Relaxed structures from a DFT study of the aqueous equilibrium [Mg(H2O)6]²⁺ + C2H4NO2⁻ ⇌ [Mg(C2H4NO2)(H2O)4]⁺ + 2 H2O; ligand, in any protonation state: glycinate

They can include metastable forms and fragments. Learned potentials proposed many of the starting structures.

A dissolved species (2 C, 12 H, 1 Mg, 1 N and 6 O atoms, charge +1, singlet), relaxed in B3LYP-D4 in a continuum of water:
22
pbc="F F F"
Mg 0.473 -0.074 -0.208
N -0.99 0.728 1.197
C -2.314 0.235 0.785
C -2.358 -0.134 -0.704
O -1.236 -0.284 -1.296
O -3.472 -0.299 -1.24
H -0.961 1.748 1.127
H -0.824 0.512 2.181
H -3.124 0.947 1.002
H -2.541 -0.69 1.338
O 1.731 -0.893 -1.663
O 0.829 1.822 -1.057
O 0.253 -2.012 0.59
O 2.063 0.234 1.115
H 1.016 -2.479 0.966
H 2.035 0.986 1.727
H 2.168 -1.748 -1.523
H 0.402 2.037 -1.901
H 1.734 2.164 -1.127
H -0.224 -2.673 0.065
H 2.371 -0.342 -2.141
H 2.969 0.217 0.767

A dissolved species (2 C, 14 H, 1 Mg, 1 N and 7 O atoms, charge +1, singlet), relaxed in B3LYP-D4 in a continuum of water:
25
pbc="F F F"
Mg 0.073 -1.061 -0.11
N -1.014 2.523 0.052
C 0.411 2.842 0.203
C 1.294 1.621 -0.048
O 2.416 1.56 0.506
O 0.822 0.704 -0.799
H -1.255 2.416 -0.935
H -1.58 3.297 0.405
H 0.595 3.193 1.228
H 0.753 3.642 -0.48
O -1.179 0.064 1.121
O 1.681 -1.085 1.266
O 1.273 -2.303 -1.309
O -0.728 -2.786 0.746
O -1.313 -1.113 -1.692
H 1.492 -1.179 2.212
H -1.617 -0.256 -2.032
H -2.081 -0.234 1.308
H 1.159 -2.259 -2.272
H -1.616 -2.782 1.136
H 2.19 -0.25 1.175
H -0.642 -3.639 0.292
H 2.232 -2.292 -1.16
H -2.116 -1.646 -1.581
H -1.251 1.022 0.768

A dissolved species (2 C, 10 H, 1 Mg, 1 N and 5 O atoms, charge +1, singlet), relaxed in B3LYP-D4 in a continuum of water:
19
pbc="F F F"
Mg -0.054 -0.113 -0.657
N 0.837 -0.239 1.308
C 0.222 0.814 2.137
C -0.362 1.946 1.282
O -0.533 1.696 0.036
O -0.667 3.017 1.835
H 0.765 -1.145 1.776
H 1.84 -0.059 1.208
H 0.92 1.24 2.873
H -0.622 0.383 2.698
O 1.658 -0.653 -1.604
O -0.897 0.344 -2.474
O -1.334 -1.654 -0.337
H -1.253 -2.313 0.37
H 1.733 -0.781 -2.563
H -1.59 1.02 -2.533
H -1.934 -2.026 -1.001
H 2.376 -1.163 -1.198
H -1.106 -0.316 -3.154

A dissolved species (2 C, 12 H, 1 Mg, 1 N and 6 O atoms, charge +1, singlet), relaxed in B3LYP-D4 in a continuum of water:
22
pbc="F F F"
Mg -0.022 -0.004 -0.57
N -0.748 -0.129 1.481
C 0.403 0.08 2.376
C 1.532 0.864 1.691
O 1.49 0.941 0.417
O 2.433 1.348 2.404
H -1.236 -0.991 1.731
H -1.43 0.622 1.608
H 0.131 0.587 3.314
H 0.829 -0.899 2.647
O -1.682 -0.83 -1.53
O 0.787 -1.942 -0.364
O 1.037 0.105 -2.371
O -0.998 1.843 -0.894
H -0.508 2.642 -0.641
H -2.543 -0.385 -1.487
H 1.118 -2.41 -1.146
H 0.559 0.153 -3.214
H -1.393 2.044 -1.757
H 0.354 -2.616 0.182
H -1.869 -1.777 -1.434
H 1.755 0.754 -2.442

A dissolved species (2 C, 14 H, 1 Mg, 1 N and 7 O atoms, charge +1, singlet), relaxed in B3LYP-D4 in a continuum of water:
25
pbc="F F F"
Mg -0.602 -0.001 0.565
N 1.493 0.22 -0.019
C 2.016 -0.436 -1.229
C 1.465 0.115 -2.549
O 0.732 1.151 -2.534
O 1.816 -0.494 -3.589
H 2.032 -0.121 0.782
H 1.706 1.22 -0.07
H 3.115 -0.349 -1.292
H 1.786 -1.511 -1.185
O -0.162 1.262 2.189
O -2.588 -0.083 1.253
O -1.074 -1.383 -0.95
O -1.149 1.496 -0.758
O -0.162 -1.68 1.735
H -1.194 2.407 -0.432
H -0.771 -2.435 1.743
H 0.463 2 2.108
H -1.26 -1.037 -1.837
H -3.186 0.664 1.095
H -0.481 -2.139 -1.09
H -0.426 1.476 -1.457
H -0.903 1.605 2.713
H -2.782 -0.389 2.153
H 0.117 -1.559 2.656

A dissolved species (2 C, 14 H, 1 Mg, 1 N and 7 O atoms, charge +1, singlet), relaxed in B3LYP-D4 in a continuum of water:
25
pbc="F F F"
Mg 0.546 0.964 -0.294
N -0.765 -3.338 1.4
C -1.812 -2.64 0.674
C -1.486 -1.255 0.108
O -2.41 -0.649 -0.501
O -0.317 -0.789 0.275
H 0.055 -3.469 0.806
H -0.454 -2.783 2.198
H -2.149 -3.255 -0.178
H -2.697 -2.516 1.321
O 2.375 0.498 0.631
O 1.276 0.07 -2.049
O -0.036 1.842 1.528
O -1.224 1.57 -1.23
O 1.413 2.766 -0.903
H -0.785 1.444 1.999
H -1.207 1.691 -2.191
H 1.244 -0.897 -2.122
H 2.843 -0.308 0.358
H 0.854 3.54 -1.076
H 2.197 3.105 -0.443
H -0.189 2.8 1.56
H -1.818 0.776 -1.056
H 2.412 0.503 1.6
H 2.136 0.331 -2.414

A dissolved species with 12 outer waters (2 C, 36 H, 1 Mg, 1 N and 18 O atoms, charge +1, singlet), relaxed in B3LYP-D4 in a continuum of water:
58
pbc="F F F"
Mg 0.086 0.676 0.528
N -1.318 1.15 2.15
C -2.61 1.511 1.552
C -2.788 0.913 0.156
O -1.741 0.471 -0.424
O -3.932 0.922 -0.349
H -0.996 1.897 2.767
H -1.426 0.327 2.745
H -2.658 2.604 1.42
H -3.471 1.224 2.174
O 1.185 0.279 -1.18
O 0.136 2.719 -0.011
O 0.037 -1.408 0.98
O 1.747 0.894 1.778
H 0.898 -1.868 0.835
H 1.575 0.742 2.745
H 1.169 -0.621 -1.578
H -0.083 2.894 -0.961
H 1.006 3.139 0.149
H -0.594 -1.911 0.409
H 2.102 0.627 -1.258
H 2.536 0.332 1.543
O -3.818 -2.739 -1.888
H -3.928 -3.357 -2.626
H -3.984 -1.837 -2.275
O 3.884 -0.522 0.939
H 3.435 -1.336 0.616
H 4 0.041 0.146
O 1.115 0.405 4.358
H 0.554 -0.398 4.217
H 1.856 0.106 4.907
O -0.512 -1.682 3.663
H -0.293 -2.57 3.984
H -0.323 -1.694 2.694
O -1.369 -2.966 -0.785
H -1.333 -3.889 -0.492
H -2.269 -2.856 -1.199
O -0.538 3.101 -2.639
H -0.831 2.201 -2.922
H 0.24 3.295 -3.182
O -1.493 0.542 -3.104
H -1.578 0.429 -2.12
H -0.818 -0.1 -3.374
O 0.923 -2.296 -2.105
H 0.992 -2.605 -3.02
H 0.037 -2.585 -1.77
O 3.704 1.385 -1.106
H 3.523 2.177 -0.547
H 4.23 1.692 -1.859
O -4.204 -0.214 -2.802
H -3.331 -0.004 -3.193
H -4.149 0.225 -1.912
O 2.353 -2.691 0.186
H 2.544 -3.611 0.422
H 1.992 -2.708 -0.732
O 2.78 3.209 0.733
H 3.235 3.866 1.28
H 2.514 2.474 1.336

A dissolved species with 12 outer waters (2 C, 38 H, 1 Mg, 1 N and 19 O atoms, charge +1, singlet), relaxed in B3LYP-D4 in a continuum of water:
61
pbc="F F F"
Mg -0.201 -0.07 0.194
N -2.227 3.016 0.27
C -1.008 3.728 0.652
C 0.283 3.065 0.175
O 1.329 3.744 0.292
O 0.247 1.891 -0.316
H -2.339 3.016 -0.746
H -3.041 3.504 0.65
H -0.95 3.77 1.752
H -0.985 4.772 0.295
O -2.002 0.534 1.13
O 0.886 0.215 1.942
O 1.422 -0.884 -0.903
O -0.711 -1.984 0.897
O -1.319 -0.436 -1.572
H 0.718 -0.454 2.641
H -1.251 0.216 -2.317
H -2.736 0.02 0.728
H 1.144 -1.631 -1.473
H -0.559 -2.164 1.847
H 1.858 0.395 1.945
H -0.815 -2.844 0.431
H 2.252 -1.176 -0.439
H -2.276 -0.567 -1.367
H -2.159 1.506 0.82
O 3.714 -1.56 0.332
H 3.761 -0.794 0.957
H 3.625 -2.343 0.895
O 1.738 1.339 -2.547
H 1.785 0.416 -2.214
H 1.323 1.77 -1.763
O -3.764 -0.93 -0.485
H -3.846 -1.917 -0.406
H -4.622 -0.611 -0.803
O 3.865 2.799 0.299
H 2.928 3.12 0.233
H 4.114 2.545 -0.62
O -3.837 -3.64 -0.321
H -2.899 -3.928 -0.423
H -4.102 -3.956 0.557
O -0.042 -2.659 -2.511
H 0.001 -2.758 -3.474
H -0.636 -1.888 -2.335
O -2.172 0.128 3.826
H -3.074 -0.17 4.018
H -2.161 0.314 2.852
O -0.204 -1.714 3.596
H -0.962 -1.128 3.852
H 0.059 -2.201 4.391
O 4.372 2.104 -2.352
H 4.91 1.304 -2.452
H 3.441 1.806 -2.502
O -1.158 -4.228 -0.621
H -0.727 -3.835 -1.42
H -0.733 -5.085 -0.469
O -0.838 1.301 -3.587
H 0.128 1.339 -3.389
H -0.905 0.893 -4.464
O 3.568 0.679 1.858
H 4.056 0.821 2.683
H 3.736 1.486 1.285
